Relaxed structures: P63/mmc Er(10-11) on Pnma TiSi(001)

2 cells of Er(10-11) on 2 of TiSi(001), with [1-210] along [010]; the film is strained by +2.8% and +1.6% in the plane and −1.6% along its normal. The learned potential PET-MAD placed the film on the substrate, for up to three pairs of terminations. DFT then relaxed up to 6 Å on each side of the interface, with the rest of the substrate held and the rest of the film rigid, and the same atoms of each slab alone.

The interface (Er20Si20Ti20), relaxed in r2SCAN+rVV10:
60
Lattice="3.6269 0 0 0 12.9997 0 0 0 38.4" pbc="T T F"
Si 2.719 0.216 7.006
Si 2.719 6.716 7.006
Ti 0.904 1.908 7.104
Ti 0.904 8.408 7.104
Si 2.718 3.554 7.931
Si 2.718 10.054 7.931
Ti 0.905 5.382 8.166
Ti 0.905 11.882 8.166
Ti 2.719 1.163 9.454
Si 0.906 2.981 9.489
Ti 2.719 7.663 9.454
Si 0.906 9.481 9.489
Ti 2.72 4.403 10.614
Si 0.906 6.213 10.565
Ti 2.72 10.903 10.614
Si 0.906 12.713 10.565
Ti 0.907 2.107 11.902
Ti 0.907 8.607 11.902
Si 2.72 0.286 11.984
Si 2.72 6.786 11.984
Si 2.72 3.536 13.034
Si 2.72 10.036 13.034
Ti 0.905 5.35 13.104
Ti 0.908 11.85 13.104
Ti 2.728 1.149 14.393
Ti 2.714 7.649 14.393
Si 0.912 2.967 14.487
Si 0.902 9.467 14.487
Si 0.901 6.219 15.501
Si 0.914 12.719 15.501
Ti 2.727 4.372 15.646
Ti 2.715 10.871 15.646
Ti 0.957 2.126 16.894
Ti 0.859 8.626 16.894
Si 2.747 0.298 16.985
Si 2.696 6.799 16.986
Ti 0.9 5.25 17.913
Ti 0.916 11.749 17.912
Si 2.79 3.39 18.218
Si 2.654 9.889 18.219
Er 2.945 0.784 19.776
Er 2.501 7.283 19.778
Er 1.26 3.791 20.5
Er 0.563 10.29 20.499
Er 0.061 5.961 22.714
Er 1.773 12.458 22.714
Er 3.5 2.366 23.111
Er 1.961 8.868 23.11
Er 1.824 4.345 25.268
Er 0.01 10.844 25.268
Er 1.824 0.829 25.728
Er 0.01 7.329 25.728
Er 0.013 2.783 28.05
Er 1.827 9.283 28.05
Er 1.826 5.783 28.538
Er 0.013 12.283 28.538
Er 1.828 1.274 30.701
Er 0.015 7.774 30.701
Er 0.013 4.268 31.133
Er 1.827 10.768 31.133

The strained slab of P63/mmc Er(10-11) alone (Er20), relaxed in r2SCAN+rVV10:
20
Lattice="3.6269 0 0 0 12.9997 0 0 0 25.6" pbc="T T F"
Er 0.018 0.986 7.412
Er 1.832 7.485 7.412
Er 1.832 3.912 7.81
Er 0.019 10.411 7.81
Er 0.019 5.894 9.903
Er 1.832 12.394 9.903
Er 0.019 2.409 10.377
Er 1.832 8.908 10.377
Er 1.832 4.362 12.57
Er 0.019 10.862 12.57
Er 1.832 0.846 13.031
Er 0.019 7.346 13.031
Er 0.022 2.801 15.353
Er 1.836 9.301 15.353
Er 1.835 5.801 15.841
Er 0.021 12.301 15.841
Er 1.837 1.292 18.004
Er 0.023 7.791 18.004
Er 0.022 4.285 18.436
Er 1.836 10.785 18.436
